Relaxed structures: Pnma YCrO3(100) on Pm-3m LaAlO3(110)

1 cell of YCrO3(100) on 2 of LaAlO3(110), with [001] along [1-10]; the film is strained by +2.1% and +0.3% in the plane and −1.0% along its normal. The learned potential PET-MAD placed the film on the substrate, for up to three pairs of terminations. DFT then relaxed up to 6 Å on each side of the interface, with the rest of the substrate held and the rest of the film rigid, and the same atoms of each slab alone.

The interface (14 Al, 14 Cr, 14 La, 84 O and 14 Y atoms), relaxed in r2SCAN+rVV10:
140
Lattice="0 5.3384 0 -7.5497 0 0 0 0 50.4" pbc="T T F"
O -5.662 4.324 6.694
O -1.887 4.324 6.694
O -7.549 2.528 7.594
O -3.774 2.528 7.594
La -3.774 5.275 7.658
La 0.001 5.275 7.658
Al -5.661 2.824 7.767
Al -1.886 2.824 7.767
O -5.661 1.278 8.902
O -1.886 1.278 8.902
O -5.662 3.895 9.22
O -1.887 3.895 9.22
Al -5.661 0.003 10.377
O -3.775 0.019 10.378
Al -1.887 0.003 10.377
O 0 0.019 10.378
La -3.777 2.647 10.403
La -0.002 2.647 10.403
O -5.662 1.38 11.671
O -1.887 1.38 11.671
O -5.66 4.064 11.786
O -1.885 4.064 11.786
La -3.775 0 13.054
La 0 0 13.054
Al -5.662 2.669 13.054
O -3.775 2.669 13.054
Al -1.887 2.669 13.054
O 0 2.669 13.054
O -5.662 1.335 14.388
O -1.887 1.335 14.388
O -5.662 4.004 14.388
O -1.887 4.004 14.388
Al -5.662 0 15.723
O -3.775 0 15.723
Al -1.887 0 15.723
O 0 0 15.723
La -3.775 2.669 15.723
La 0 2.669 15.723
O -5.662 1.335 17.058
O -1.887 1.335 17.058
O -5.662 4.004 17.058
O -1.887 4.004 17.058
La -3.775 0 18.392
La 0 0 18.392
Al -5.662 2.669 18.392
O -3.775 2.669 18.392
Al -1.887 2.669 18.392
O 0 2.669 18.392
O -5.614 1.306 19.694
O -1.935 1.306 19.694
O -5.71 3.981 19.757
O -1.839 3.981 19.756
La -3.776 2.668 21.031
Al -5.677 0.009 21.06
Al -1.873 0.009 21.06
O 0 0.122 21.054
La -0.001 2.667 21.073
O -3.775 5.208 21.05
O -5.522 1.404 22.322
O -2.028 1.405 22.322
O -5.793 4.059 22.474
O -1.756 4.059 22.474
La -3.774 0.007 23.622
O 0.001 2.414 23.668
Al -5.698 2.652 23.741
Al -1.85 2.652 23.741
O -3.774 2.935 23.777
La 0.001 5.323 23.81
O -5.352 1.232 24.922
O -2.197 1.232 24.921
O -5.951 3.814 25.261
O -1.599 3.815 25.261
Y -3.774 2.643 26.129
O 0 0.578 26.277
Cr -5.684 0.065 26.446
Cr -1.864 0.066 26.446
O -3.774 4.866 26.535
Y -0.001 2.8 26.671
O -5.24 1.643 27.544
O -2.306 1.645 27.544
O -6.072 4.296 28.036
O -1.477 4.298 28.037
Y -3.773 0.13 28.804
O -7.548 2.141 28.903
Cr -5.672 2.71 29.138
Cr -1.875 2.712 29.141
O -3.773 3.282 29.313
Y 0 5.3 29.464
O -5.253 1.097 30.231
O -2.301 1.101 30.232
O -6.066 3.773 30.768
O -1.46 3.777 30.763
Y -3.786 2.63 31.517
O -0.006 0.62 31.67
Cr -5.663 0.05 31.864
Cr -1.889 0.05 31.864
O -3.77 4.819 32.057
Y -7.541 2.807 32.209
O -5.261 1.667 32.959
O -2.315 1.661 32.964
O -6.091 4.331 33.497
O -1.487 4.335 33.502
Y -3.766 0.141 34.253
O -7.545 2.151 34.405
Cr -5.663 2.72 34.598
Cr -1.888 2.721 34.599
O -3.78 3.291 34.791
Y -0.011 5.299 34.944
O -5.234 1.109 35.7
O -2.291 1.105 35.693
O -6.066 3.773 36.237
O -1.46 3.777 36.233
Y -3.786 2.63 36.986
O -0.006 0.62 37.139
Cr -5.663 0.05 37.334
Cr -1.889 0.05 37.333
O -3.77 4.819 37.527
Y -7.541 2.807 37.679
O -5.261 1.667 38.429
O -2.315 1.661 38.433
O -6.083 4.314 38.966
O -1.467 4.313 38.968
Y -3.777 0.134 39.7
O -0.004 2.178 39.98
Cr -5.641 2.736 40.103
Cr -1.917 2.735 40.096
O -3.777 3.299 40.307
Y -0.003 5.248 40.459
O -5.272 1.079 41.07
O -2.282 1.08 41.072
O -6.058 3.823 41.764
O -1.502 3.825 41.771
Y -3.775 2.699 42.614
Cr -5.533 0.19 42.74
Cr -2.02 0.189 42.741
O -7.549 0.386 42.734
Y -0.004 2.562 43.042
O -3.778 4.836 43.102
O -5.517 1.821 43.689
O -2.038 1.816 43.696

The strained slab of Pnma YCrO3(100) alone (14 Cr, 42 O and 14 Y atoms), relaxed in r2SCAN+rVV10:
70
Lattice="0 5.3384 0 -7.5497 0 0 0 0 32" pbc="T T F"
O -5.805 3.559 6.952
O -1.741 3.556 6.951
O 0 0.497 7.582
Y -3.772 2.843 7.671
O -3.771 4.993 7.932
Cr -5.751 5.217 7.867
Cr -1.796 5.215 7.865
Y 0 2.683 8.018
O -5.271 1.604 8.904
O -2.276 1.607 8.908
O -6.03 4.366 9.522
O -1.517 4.367 9.521
Y -3.773 0.182 10.183
O -7.547 2.156 10.306
Cr -5.677 2.703 10.521
Cr -1.869 2.704 10.524
O -3.773 3.268 10.636
Y -7.549 5.325 10.892
O -5.252 1.117 11.643
O -2.3 1.12 11.644
O -6.065 3.768 12.168
O -1.46 3.773 12.164
Y -3.785 2.626 12.917
O -0.006 0.615 13.07
Cr -5.663 0.045 13.264
Cr -1.888 0.046 13.264
O -3.77 4.815 13.458
Y -7.54 2.803 13.609
O -5.261 1.662 14.36
O -2.314 1.657 14.364
O -6.091 4.326 14.897
O -1.486 4.33 14.902
Y -3.765 0.136 15.653
O -7.545 2.147 15.805
Cr -5.662 2.715 15.999
Cr -1.888 2.716 15.999
O -3.779 3.286 16.192
Y -0.01 5.295 16.345
O -5.233 1.104 17.101
O -2.291 1.1 17.093
O -6.065 3.768 17.637
O -1.46 3.773 17.633
Y -3.785 2.626 18.386
O -0.006 0.615 18.54
Cr -5.663 0.045 18.734
Cr -1.888 0.046 18.734
O -3.77 4.815 18.927
Y -7.54 2.803 19.079
O -5.261 1.662 19.829
O -2.314 1.657 19.833
O -6.082 4.31 20.366
O -1.466 4.308 20.368
Y -3.776 0.129 21.1
O -0.004 2.173 21.38
Cr -5.64 2.731 21.503
Cr -1.916 2.731 21.497
O -3.776 3.294 21.707
Y -0.003 5.244 21.859
O -5.272 1.075 22.471
O -2.281 1.075 22.472
O -6.057 3.819 23.165
O -1.501 3.821 23.171
Y -3.775 2.695 24.014
Cr -5.533 0.185 24.14
Cr -2.019 0.184 24.141
O -7.548 0.382 24.134
Y -0.003 2.557 24.442
O -3.777 4.832 24.502
O -5.517 1.817 25.09
O -2.037 1.811 25.096
